Relaxed structures: amorphous Si20Ge18Te62

A learned potential made each cell by melting and quenching, and DFT then relaxed it at 0 K.

A cell of the glass, with its volume free (18 Ge, 20 Si and 62 Te atoms), relaxed in r2SCAN+rVV10:
100
Lattice="15.1136 0 0 0 15.1136 0 0 0 15.1136" pbc="T T T"
Te 11.04 10.664 0.15
Te 6.489 3.126 0.313
Te 0.572 13.424 0.324
Si 13.367 6.71 0.542
Te 0.696 7.171 0.483
Te 10.872 3.104 0.575
Si 4.211 4.301 0.564
Ge 13.202 4.296 0.746
Te 6.944 9.643 0.756
Te 8.528 13.625 0.789
Te 9.737 6.82 0.928
Te 12.515 14.579 0.858
Si 8.864 11.197 1.305
Te 4.49 6.627 1.466
Te 2.655 2.936 2.01
Te 4.367 14.116 1.977
Si 9.733 4.554 2.233
Si 7.444 4.043 2.446
Te 12.099 7.785 2.403
Si 7.906 7.99 2.399
Te 3.535 10.056 2.59
Te 14.355 3.143 2.813
Ge 0.67 12.689 2.837
Si 6.478 6.172 2.905
Te 14.582 10.396 3.062
Te 0.97 6.722 3.215
Si 3.045 12.416 3.308
Si 12.153 14.091 3.343
Ge 9.077 11.371 3.671
Si 1.484 9.108 3.791
Te 10.67 0.759 4.347
Te 7.149 2.377 4.311
Te 14.465 14.406 4.342
Ge 12.332 2.797 4.447
Te 11.513 11.878 4.377
Te 7.496 13.304 4.479
Ge 3.192 3.394 4.575
Te 10.648 4.83 4.559
Te 8.718 8.928 4.585
Si 5.43 3.817 5.42
Te 5.975 6.282 5.364
Te 2.283 1.19 5.671
Te 3.456 12.822 5.775
Te 1.742 5.072 6.008
Te 13.658 6.728 6.335
Te 1.933 9.076 6.258
Te 4.996 10.663 6.496
Si 6.941 12.275 6.716
Ge 11.602 8.524 6.775
Te 13.286 2.566 6.919
Ge 0.783 2.86 7.032
Te 13.222 10.512 7.474
Te 8.898 11.023 7.712
Te 5.168 3.126 7.819
Te 9.293 1.743 8.035
Ge 14.972 8.558 7.975
Te 5.994 14.136 8.179
Te 8.575 5.607 8.342
Ge 12.621 5.52 8.536
Te 3.579 7.336 8.539
Si 7.507 3.341 8.804
Te 12.045 14.005 8.918
Si 8.165 14.885 9.142
Ge 9.671 12.997 9.237
Te 1.681 11.223 9.274
Te 2.022 14.988 9.25
Te 11.609 8.097 9.547
Te 1.173 2.548 9.61
Ge 7.095 8.22 9.908
Ge 3.351 9.42 10.139
Te 14.818 5.593 10.186
Ge 10.001 6.257 10.476
Te 5.283 6.3 10.559
Te 5.661 10.448 10.701
Te 6.681 2.841 11.154
Si 7.71 0.53 11.311
Si 12.607 13.526 11.327
Te 11.105 4.075 11.405
Te 9.39 11.775 11.518
Ge 4.378 13.17 11.573
Ge 1.023 14.258 11.574
Ge 0.902 11.763 11.737
Te 13.458 11.253 11.914
Si 13.293 5.14 12.147
Te 13.939 0.342 12.183
Te 8.622 7.764 12.199
Te 2.182 8.293 12.202
Te 9.821 0.887 12.646
Si 10.67 13.623 12.599
Te 6.519 14.117 12.855
Te 2.978 0.177 13.094
Ge 4.644 7.016 13.177
Te 12.691 7.353 13.294
Te 3.378 4.587 13.362
Te 14.515 3.581 13.721
Te 7.58 5.676 13.834
Ge 1.662 10.444 13.781
Te 4.175 11.563 13.857
Si 10.788 13.134 14.876
Si 3.035 13.559 15.005

A cell of the glass, with its volume free (18 Ge, 20 Si and 62 Te atoms), relaxed in r2SCAN+rVV10:
100
Lattice="14.9981 0 0 0 14.9981 0 0 0 14.9981" pbc="T T T"
Ge 6.712 4.123 0.425
Si 14.703 11.46 0.434
Ge 9.207 6.887 0.959
Te 2.21 11.352 1.014
Te 3.785 14.802 1.005
Si 14.387 4.555 1.241
Te 13.233 13.236 1.321
Te 13.852 9.257 1.394
Te 2.623 6.969 1.662
Te 8.926 4.477 2.031
Ge 1.338 9.18 2.124
Te 6.105 10.851 2.095
Te 7.674 0.246 2.416
Te 4.851 3.96 2.357
Te 9.877 8.905 2.481
Te 12.017 1.094 2.717
Te 12.777 5.81 2.701
Te 0.762 3.332 2.957
Si 5.3 14.682 3.059
Si 7.614 9.384 3.539
Te 6.181 7.379 3.715
Ge 13.903 12.397 3.808
Si 5.25 12.469 3.833
Te 1.209 13.978 3.874
Ge 11.067 3.189 4.102
Ge 7.788 5.384 4.387
Te 10.419 11.894 4.383
Si 14.245 4.691 4.506
Ge 2.943 12.11 4.593
Te 2.102 9.587 4.653
Te 5.975 3.304 4.844
Te 4.334 0.81 5.04
Te 12.875 14.737 4.986
Te 10.116 6.257 5.332
Si 8.308 10.774 5.295
Te 9.291 1.461 5.377
Te 12.908 8.886 5.41
Te 0.919 6.298 5.567
Te 6.484 12.309 6.035
Te 12.894 3.354 6.104
Si 11.434 10.707 6.456
Ge 0.429 14.226 6.558
Ge 10.722 14.318 6.832
Te 1.325 1.703 7.214
Ge 14.256 7.531 7.199
Te 2.905 12.684 7.212
Te 9.237 9.787 7.402
Ge 2.637 10.046 7.409
Si 9.716 5.007 7.498
Si 9.34 2.63 7.601
Te 3.902 4.995 7.768
Te 12.729 12.211 7.895
Te 7.672 6.377 8.074
Te 6.909 2.217 8.34
Te 11.121 1.299 8.78
Te 13.762 5.607 8.945
Te 0.402 9.323 8.866
Ge 6.135 4.598 9.107
Si 11.262 5.63 9.176
Te 4.401 9.286 9.414
Si 1.305 1.332 9.688
Te 5.578 13.41 9.916
Te 2.33 5.495 9.961
Te 0.705 13.875 10.031
Si 2.31 7.986 10.075
Te 9.613 12.541 10.176
Te 10.808 7.873 10.288
Te 3.543 1.876 10.651
Te 14.453 2.689 10.822
Te 10.651 4.091 11.112
Ge 7.658 13.798 11.331
Te 7.71 9.163 11.386
Te 7.879 1.436 11.55
Te 5.847 4.917 11.692
Ge 3.78 14.372 11.837
Te 1.71 11.041 11.915
Ge 5.261 9.731 12.027
Si 10.016 6.326 12.123
Te 12.628 10.595 12.053
Ge 7.622 6.737 12.333
Si 1.873 8.546 12.293
Si 10.998 12.526 12.284
Si 14.543 13.958 12.322
Te 12.189 14.772 12.484
Te 14.869 7.224 12.987
Si 14.604 11.732 13.091
Si 0.3 2.615 13.203
Te 5.175 11.837 13.619
Si 7.468 12.911 13.57
Te 3.927 8.114 13.651
Te 2.362 3.962 13.845
Te 0.965 0.289 13.927
Te 5.171 1.062 13.867
Te 9.23 1.421 13.99
Te 11.153 7.039 14.251
Te 9.611 11.867 14.332
Te 13.18 3.354 14.393
Te 6.84 7.069 14.861
Ge 7.318 14.917 14.875
Ge 0.956 5.853 14.974

A cell of the glass, with its volume free (18 Ge, 20 Si and 62 Te atoms), relaxed in r2SCAN+rVV10:
100
Lattice="15.0698 0 0 0 15.0698 0 0 0 15.0698" pbc="T T T"
Te 14.142 1.263 0.77
Te 3.487 2.832 0.9
Te 9.63 2.455 1.049
Si 4.387 11.146 1.104
Te 11.422 10.19 1.227
Si 7.835 12.939 1.215
Te 1.269 8.703 1.538
Ge 6.613 14.983 1.475
Ge 9.013 5.687 1.587
Si 3.166 13.114 1.551
Te 11.865 6.078 1.798
Ge 7.824 1.629 2.776
Te 7.89 7.971 2.818
Si 14.378 2.513 2.946
Te 4.536 14.622 3.009
Te 0.257 4.799 3.114
Te 3.817 6.15 3.157
Te 1.377 12.421 3.243
Te 4.774 10.03 3.32
Te 12.257 13.138 3.272
Ge 2.651 3.718 3.47
Si 2.258 10.059 3.451
Te 8.242 11.88 3.462
Te 12.13 2.397 3.978
Te 0.683 0.768 4.186
Ge 11.233 6.61 4.403
Si 10.046 13.391 4.393
Te 6.157 2.743 4.563
Si 5.516 5.204 4.695
Te 9.306 4.821 4.778
Si 7.457 6.535 4.823
Te 9.123 0.637 4.852
Te 10.401 9.051 4.857
Ge 13.136 0.046 5.032
Te 1.515 8.881 5.531
Ge 1.783 2.477 6.001
Te 12.885 5.582 6.251
Te 12.733 9.566 6.285
Te 14.899 12.698 6.72
Te 10.342 12.532 6.795
Te 4.332 11.833 6.937
Te 4.451 4.745 6.974
Te 7.34 7.859 6.97
Ge 1.855 11.016 6.983
Te 6.632 14.775 7.112
Ge 14.759 3.332 7.157
Te 2.72 0.623 7.72
Ge 12.514 7.557 7.941
Te 13.579 0.982 8.037
Te 8.57 3.855 8.217
Ge 6.595 5.661 8.189
Si 8.797 14.013 8.154
Si 0.557 14.556 8.282
Te 10.066 1.021 8.925
Te 1.205 3.716 9.332
Si 4.025 11.468 9.43
Te 10.326 7.873 9.451
Te 1.738 10.409 9.499
Te 14.573 7.508 9.594
Te 12.648 11.041 9.644
Ge 6.077 14.602 9.685
Te 12.232 4.094 9.893
Te 8.035 12.985 10.331
Si 7.545 3.498 10.493
Si 14.491 5.081 10.461
Te 5.565 1.946 10.626
Te 5.636 9.852 10.592
Ge 13.615 1.707 10.732
Te 6.415 5.724 10.827
Te 2.716 6.784 10.821
Te 3.965 13.589 10.807
Te 0.372 13.976 10.799
Si 13.1 13.036 11.113
Si 11.525 9.308 11.168
Te 11.351 15 11.208
Si 3.713 8.825 11.882
Ge 11.032 5.497 12.199
Te 9.301 2.97 12.268
Te 1.364 2.456 12.527
Te 9.663 10.426 12.457
Si 14.783 4.477 12.795
Te 12.967 7.922 12.806
Te 2.021 10.439 12.912
Ge 3.078 5.724 13.264
Ge 4.32 3.475 13.48
Te 13.299 12.507 13.576
Te 12.563 3.94 13.855
Te 6.354 0.636 14.035
Te 4.688 7.848 14.104
Te 9.041 6.952 14.195
Si 11.01 11.592 14.25
Si 7.81 2.696 14.361
Te 2.359 14.062 14.429
Te 0.768 6.006 14.476
Te 6.465 11.415 14.77
Te 9.779 13.704 14.853
Ge 1.513 1.454 14.988
Te 6.393 4.649 14.968
Ge 11.303 7.936 14.965
Si 3.023 9.594 15.054

A cell of the glass, with its volume free (18 Ge, 20 Si and 62 Te atoms), relaxed in r2SCAN+rVV10:
100
Lattice="14.9848 0 0 0 14.9848 0 0 0 14.9848" pbc="T T T"
Te 6.669 5.308 0.013
Ge 9.842 13.391 0.433
Te 10.904 8.351 0.499
Si 4.379 6.137 0.639
Te 8.878 0.905 1.036
Te 14.286 3.802 0.996
Te 4.399 8.628 1.013
Te 4.109 1.888 1.076
Te 3.528 12.551 1.221
Ge 13.686 0.753 1.507
Ge 5.592 14.254 1.568
Si 11.893 3.878 1.746
Te 7.856 12.061 1.847
Te 12.286 13.041 1.758
Ge 12.282 7.767 2.675
Te 3.3 5.42 2.834
Te 14.873 7.454 2.78
Te 8.539 8.474 2.957
Te 11.594 1.684 3.075
Ge 4.795 3.292 3.254
Te 0.665 1.215 3.5
Te 11.19 5.484 3.555
Te 3.655 13.716 3.726
Te 7.2 4.002 3.8
Te 0.722 11.211 3.966
Si 7.676 12.89 4.211
Ge 5.971 6.385 4.308
Te 7.98 0.379 4.649
Si 14.497 9.11 4.672
Te 11.961 9.402 4.688
Si 7.601 9.598 4.974
Te 5.093 9.95 4.976
Si 5.517 12.43 4.957
Ge 12.736 3.302 5.073
Te 3.921 2.116 5.416
Te 0.966 5.054 5.61
Te 8.444 7.262 5.588
Si 14.884 0.419 5.712
Te 12.901 13.807 5.768
Te 8.981 11.488 5.87
Si 14.918 12.302 6.103
Te 10.476 2.602 6.431
Si 3.168 4.29 6.533
Te 4.862 6.082 6.778
Te 1.693 13.974 6.838
Te 0.485 8.505 6.985
Si 7.429 0.093 7.138
Te 12.348 6.083 7.093
Te 5.459 13.492 7.264
Te 14.099 1.987 7.654
Si 14.466 10.706 7.787
Te 12.003 10.841 7.856
Te 6.461 2.29 8.084
Ge 0.043 4.606 8.102
Si 10.86 4.338 8.168
Te 8.536 5.294 8.426
Te 9.399 14.411 8.551
Ge 1.506 1.298 9.039
Te 2.727 3.797 8.992
Te 8.416 9.722 9.246
Te 4.787 10.395 9.23
Te 12.162 7.738 9.396
Ge 9.467 7.36 9.758
Te 0.475 11.517 10.013
Ge 7.995 12.63 9.994
Te 12.043 3.609 10.365
Te 12.887 13.739 10.441
Te 3.487 14.259 10.448
Ge 6.612 1.588 10.596
Te 1.925 7.613 10.625
Si 6.39 9.06 10.638
Ge 2.578 10.108 10.562
Te 5.884 6.555 10.809
Ge 6.081 14.173 10.865
Si 11.942 5.95 11.316
Te 0.634 1.98 11.608
Te 8.788 2.175 11.909
Te 11.337 9.83 11.906
Te 4.687 2.925 11.969
Si 3.839 7.199 12.201
Si 13.964 0.134 12.324
Te 9.685 6.546 12.253
Si 11.778 12.332 12.285
Te 9.324 12.996 12.431
Ge 3.075 0.708 12.697
Te 13.807 6.525 12.914
Te 6.881 9.768 13.006
Te 3.002 11.028 13.002
Si 4.505 9.1 13.522
Te 6.044 14.228 13.53
Te 12.006 0.943 13.644
Ge 12.922 3.513 13.584
Si 12.694 8.671 13.742
Te 2.747 5.549 13.782
Si 7.609 1.218 13.911
Te 0.407 13.805 13.919
Ge 5.925 2.883 14.365
Ge 13.227 12.35 14.367
Te 14.543 10.104 14.562
Te 10.535 4.259 14.702

A cell of the glass, with its volume free (18 Ge, 20 Si and 62 Te atoms), relaxed in r2SCAN+rVV10:
100
Lattice="15.066 0 0 0 15.066 0 0 0 15.066" pbc="T T T"
Te 8.599 4.699 0.018
Ge 10.248 10.608 0.215
Si 14.408 2.321 0.429
Ge 1.001 9.522 0.446
Te 4.268 3.149 0.624
Te 7.604 10.411 0.597
Te 13.229 4.475 0.975
Si 7.158 12.891 0.981
Te 2.681 7.615 1.325
Te 13.64 8.694 1.353
Te 4.79 13.786 1.464
Te 0.874 1.424 2.2
Te 1.602 11.29 2.303
Ge 0.467 6.549 2.53
Ge 9.903 11.692 2.521
Te 10.266 6.053 2.761
Te 6.559 7.014 2.8
Te 12.495 12.829 2.868
Te 8.303 13.742 3.06
Te 7.113 3.069 3.294
Ge 14.218 10.538 3.285
Si 13.186 3.891 3.411
Te 5.457 10.734 3.546
Te 11.745 1.857 3.811
Te 2.339 4.667 3.757
Ge 2.851 9.196 3.784
Si 8.117 5.308 3.871
Si 0.307 3.185 3.962
Si 7.048 8.964 4.31
Te 9.554 9.563 4.271
Te 0.491 13.842 4.566
Te 12.258 5.841 4.707
Te 0.38 8.11 4.794
Si 13.28 12.965 5.289
Te 4.159 6.743 5.528
Te 4.508 14.264 5.452
Si 7.173 2.919 5.814
Te 8.674 0.906 6.083
Si 2.281 13.235 6.243
Ge 12.666 1.701 6.253
Te 0.119 2.446 6.346
Te 13.101 10.619 6.268
Ge 5.306 11.282 6.304
Te 8.233 5.146 6.386
Ge 1.602 6.407 6.445
Te 2.616 10.754 6.395
Te 8.836 11.653 6.478
Te 6.134 8.528 6.708
Te 12.207 14.327 7.072
Te 4.983 2.855 7.154
Te 10.572 7.982 7.51
Si 10.854 10.498 7.544
Si 5.202 0.397 7.62
Si 7.505 0.197 8.169
Te 11.812 3.248 8.2
Ge 14.371 6.119 8.398
Te 1.459 14.283 8.369
Te 1.07 8.27 8.523
Te 8.144 12.979 8.956
Si 3.8 14.476 9.24
Te 4.752 12.125 9.504
Te 1.058 4.547 9.808
Te 4.678 6.437 9.757
Te 7.997 1.961 9.94
Si 11.168 8.344 9.95
Si 10.536 1.936 9.955
Te 11.409 10.882 9.994
Si 2.19 6.722 10.189
Te 11.046 14.597 10.495
Te 2.202 11.387 10.633
Te 8.443 5.649 10.836
Te 12.983 6.827 10.752
Te 13.723 15.03 10.86
Te 7.588 9.634 11.033
Te 3.186 0.783 11.251
Si 9.422 7.905 11.431
Ge 5.422 8.246 11.498
Te 11.132 3.282 12.013
Te 5.583 3.492 12.114
Ge 3.444 9.638 12.086
Te 6.783 13.413 12.159
Te 1.76 7.642 12.513
Ge 13.127 1.698 12.674
Ge 4.769 14.766 13.032
Si 7.314 5.182 13.084
Te 13.26 10.887 13.051
Te 0.325 2.924 13.255
Ge 0.79 11.07 13.332
Ge 13.215 8.208 13.369
Ge 3.703 4.855 13.664
Te 10.476 7.931 13.711
Te 5.714 7.042 13.842
Te 10.372 12.923 13.893
Ge 5.762 1.723 14.132
Si 8.114 13.946 14.223
Te 4.191 10.751 14.323
Si 3.526 13.206 14.38
Te 1.039 13.539 14.409
Te 8.283 1.358 14.687
Te 12.675 0.559 14.997

A cell of the glass, with its volume free (18 Ge, 20 Si and 62 Te atoms), relaxed in r2SCAN+rVV10:
100
Lattice="15.0981 0 0 0 15.0981 0 0 0 15.0981" pbc="T T T"
Te 10.933 4.267 0.074
Si 5.89 0.575 0.16
Si 13.078 5.554 0.255
Ge 1.313 6.825 0.308
Te 10.072 11.21 0.295
Te 8.074 1.849 0.437
Si 4.918 7.589 0.518
Te 12.482 8 0.588
Te 6.1 13.181 0.707
Si 9.528 14.936 0.85
Te 3.896 1.778 1.23
Ge 1.352 9.176 1.211
Te 14.476 1.732 1.562
Te 5.441 5.392 1.638
Te 3.852 9.411 1.91
Ge 14.217 4.324 2.042
Ge 8.297 8.269 1.968
Si 10.606 7.617 2.232
Si 10.609 5.279 2.391
Te 1.473 5.356 2.489
Ge 10.443 11.585 2.969
Te 3.067 13.004 3.04
Si 7.184 6.427 3.111
Te 10.102 14.348 3.195
Te 0.034 9.931 3.297
Te 7.817 10.466 3.372
Ge 3.664 0.414 3.455
Te 8.673 4.465 3.722
Si 14.804 0.875 3.933
Ge 13.821 7.55 3.863
Te 12.485 4.622 3.974
Te 14.106 13.53 4.222
Te 6.069 0.867 4.261
Te 11.278 8.502 4.455
Si 1.86 1.175 4.857
Te 6.152 7.4 5.141
Ge 1.396 12.329 5.06
Te 6.04 13.371 5.411
Te 4.15 4.754 5.643
Te 1.597 3.542 5.744
Te 13.495 1.868 5.813
Te 2.715 8.673 5.802
Ge 8.195 9.119 5.767
Te 9.11 1.179 6.153
Te 10.046 12.349 6.495
Te 13.883 7.432 6.582
Si 8.126 14.022 6.671
Te 1.862 14.594 6.748
Ge 14.131 14.539 6.856
Te 6.405 10.678 7.204
Si 1.019 7.939 7.513
Te 7.857 4.949 7.629
Si 4.341 9.32 7.632
Te 5.218 1.637 7.819
Te 13.976 11.174 7.885
Ge 7.729 2.373 8.04
Te 11.351 3.59 8.018
Ge 3.994 5.39 8.208
Te 10.635 9.043 8.42
Si 0.709 9.78 8.94
Te 1.579 5.936 8.967
Te 5.424 7.474 9.002
Te 2.992 10.951 9.106
Ge 9.963 12.761 9.076
Te 7.601 13.87 9.172
Si 9.767 5.049 9.284
Te 0.078 2.11 9.396
Te 4.513 3.363 9.82
Ge 13.154 3.775 9.848
Si 10.882 7.03 9.931
Te 11.74 14.593 9.885
Ge 13.829 12.706 10.058
Te 13.312 6.398 10.293
Si 10.411 10.7 10.291
Te 8.569 1.662 10.456
Te 2.595 14.793 10.454
Ge 3.129 9.007 11.282
Te 0.348 9.345 11.392
Ge 0.924 12.992 11.436
Te 9.038 4.212 11.53
Te 8.62 9.931 11.846
Si 14.82 1.771 11.886
Te 12.384 11.246 11.896
Te 12.513 2.772 12.179
Te 10.228 7.692 12.279
Te 8.483 13.509 12.482
Ge 11.132 13.739 12.46
Si 3.032 0.658 12.766
Te 5.495 1.205 12.828
Te 14.414 14.56 12.837
Te 4.24 10.867 12.955
Te 1.699 2.792 13.118
Si 2.134 12.053 13.386
Te 14.763 5.964 13.549
Te 3.382 6.772 13.772
Te 2.504 14.18 14.694
Te 11.719 15.092 14.678
Te 7.109 8.522 14.761
Te 0.304 11.055 14.807
Si 8.505 13.106 14.985
